Relaxed structures: Cr(110) on TaN-ended TaN(0001) (ε-TaN structure)

The metal film is strained to fit the substrate, and the learned potential PET-MAD placed it. DFT then relaxed the substrate's upper half and the film's two nearest planes, with the rest of the film rigid.

The strained film alone (80 Cr atoms), relaxed in r2SCAN+rVV10:
80
Lattice="5.189 0 0 2.5945 22.469 0 0 0 26.016" pbc="T T F"
Cr 1.992 0.932 14.805
Cr 4.587 0.932 14.805
Cr 2.771 3.179 14.805
Cr 5.365 3.179 14.805
Cr 0.955 5.426 14.805
Cr 3.549 5.426 14.805
Cr 1.733 7.673 14.805
Cr 4.328 7.673 14.805
Cr 2.511 9.92 14.805
Cr 5.106 9.92 14.805
Cr 3.29 12.167 14.805
Cr 5.884 12.167 14.805
Cr 4.068 14.414 14.805
Cr 6.663 14.414 14.805
Cr 2.252 16.66 14.805
Cr 4.846 16.66 14.805
Cr 3.03 18.907 14.805
Cr 5.625 18.907 14.805
Cr 3.809 21.154 14.805
Cr 6.403 21.154 14.805
Cr 1.084 2.055 16.911
Cr 3.679 2.055 16.911
Cr 1.863 4.302 16.911
Cr 4.457 4.302 16.911
Cr 2.641 6.549 16.911
Cr 5.235 6.549 16.911
Cr 3.419 8.796 16.911
Cr 6.014 8.796 16.911
Cr 1.603 11.043 16.911
Cr 4.197 11.043 16.911
Cr 2.381 13.29 16.911
Cr 4.976 13.29 16.911
Cr 3.16 15.537 16.911
Cr 5.754 15.537 16.911
Cr 3.938 17.784 16.911
Cr 6.533 17.784 16.911
Cr 4.716 20.03 16.911
Cr 7.311 20.03 16.911
Cr 2.9 22.277 16.911
Cr 5.495 22.277 16.911
Cr 1.992 0.932 19.021
Cr 4.587 0.932 19.021
Cr 2.77 3.178 19.021
Cr 5.365 3.179 19.021
Cr 0.954 5.425 19.021
Cr 3.549 5.425 19.021
Cr 1.733 7.672 19.021
Cr 4.327 7.672 19.021
Cr 2.511 9.919 19.021
Cr 5.105 9.919 19.021
Cr 3.289 12.166 19.021
Cr 5.884 12.166 19.021
Cr 4.068 14.413 19.021
Cr 6.662 14.413 19.021
Cr 2.252 16.66 19.021
Cr 4.846 16.66 19.021
Cr 3.03 18.907 19.021
Cr 5.624 18.907 19.021
Cr 3.808 21.154 19.021
Cr 6.403 21.154 19.021
Cr 1.084 2.055 21.104
Cr 3.679 2.055 21.104
Cr 1.862 4.302 21.104
Cr 4.457 4.302 21.104
Cr 2.641 6.549 21.104
Cr 5.235 6.549 21.104
Cr 3.419 8.796 21.104
Cr 6.014 8.796 21.104
Cr 1.603 11.043 21.104
Cr 4.197 11.043 21.104
Cr 2.381 13.29 21.104
Cr 4.976 13.29 21.104
Cr 3.16 15.537 21.104
Cr 5.754 15.537 21.104
Cr 3.938 17.783 21.104
Cr 6.532 17.783 21.104
Cr 4.716 20.03 21.104
Cr 7.311 20.03 21.104
Cr 2.9 22.277 21.104
Cr 5.495 22.277 21.104

The substrate's slab alone (45 N and 45 Ta atoms), relaxed in r2SCAN+rVV10:
90
Lattice="5.189 0 0 2.5945 22.469 0 0 0 26.016" pbc="T T F"
Ta 2.595 1.499 5.5
Ta 5.187 2.997 5.5
Ta 5.189 5.993 5.5
Ta 2.592 7.49 5.5
Ta 2.595 10.487 5.5
Ta 5.187 11.984 5.5
Ta 5.189 14.981 5.5
Ta 2.592 16.478 5.5
Ta 2.595 19.475 5.5
Ta 5.187 20.972 5.5
Ta 0 0.001 6.877
N 2.028 0.001 6.921
N 4.175 1.757 6.923
N 1.579 2.737 6.92
Ta 2.594 4.495 6.877
N 4.623 4.495 6.921
N 1.58 6.251 6.923
N 4.174 7.231 6.92
N 2.028 8.988 6.921
Ta 5.189 8.988 6.877
N 4.175 10.745 6.923
N 1.579 11.725 6.92
Ta 2.594 13.482 6.877
N 4.623 13.482 6.921
N 6.769 15.239 6.923
N 4.174 16.219 6.92
Ta 5.189 17.976 6.877
N 7.217 17.976 6.921
N 4.175 19.732 6.923
N 6.768 20.713 6.92
Ta 2.595 1.498 8.369
Ta 5.189 2.996 8.369
Ta 5.189 5.992 8.369
Ta 2.595 7.49 8.369
Ta 2.595 10.486 8.369
Ta 5.189 11.983 8.369
Ta 5.189 14.979 8.369
Ta 2.595 16.477 8.369
Ta 2.595 19.473 8.369
Ta 5.189 20.971 8.369
Ta 0 0.001 9.749
Ta 2.595 4.494 9.748
Ta 5.19 8.988 9.749
Ta 2.595 13.482 9.75
Ta 5.189 17.975 9.748
N 2.03 0 9.81
N 4.173 1.758 9.811
N 1.579 2.737 9.811
N 4.625 4.494 9.81
N 1.579 6.251 9.81
N 4.175 7.231 9.81
N 2.03 8.988 9.81
N 4.173 10.745 9.811
N 1.579 11.724 9.81
N 4.625 13.481 9.81
N 6.768 15.239 9.81
N 4.174 16.218 9.81
N 7.219 17.975 9.81
N 4.173 19.733 9.81
N 6.769 20.712 9.809
Ta 2.595 1.499 11.392
Ta 5.189 2.996 11.39
Ta 5.189 5.993 11.39
Ta 2.593 7.489 11.389
Ta 2.595 10.487 11.391
Ta 5.188 11.984 11.39
Ta 5.188 14.981 11.391
Ta 2.593 16.477 11.389
Ta 2.595 19.475 11.391
Ta 5.187 20.972 11.389
Ta 0 0 12.563
N 1.933 0.002 12.569
N 4.224 1.673 12.569
N 1.63 2.823 12.569
Ta 2.596 4.495 12.563
N 4.526 4.494 12.569
N 1.627 6.168 12.568
N 4.221 7.315 12.569
N 1.932 8.989 12.568
Ta 5.189 8.988 12.565
N 4.225 10.657 12.571
N 1.629 11.81 12.569
Ta 2.594 13.484 12.564
N 4.527 13.482 12.569
N 6.815 15.156 12.569
N 4.221 16.303 12.568
Ta 5.19 17.975 12.563
N 7.118 17.977 12.57
N 4.223 19.647 12.569
N 6.817 20.797 12.57
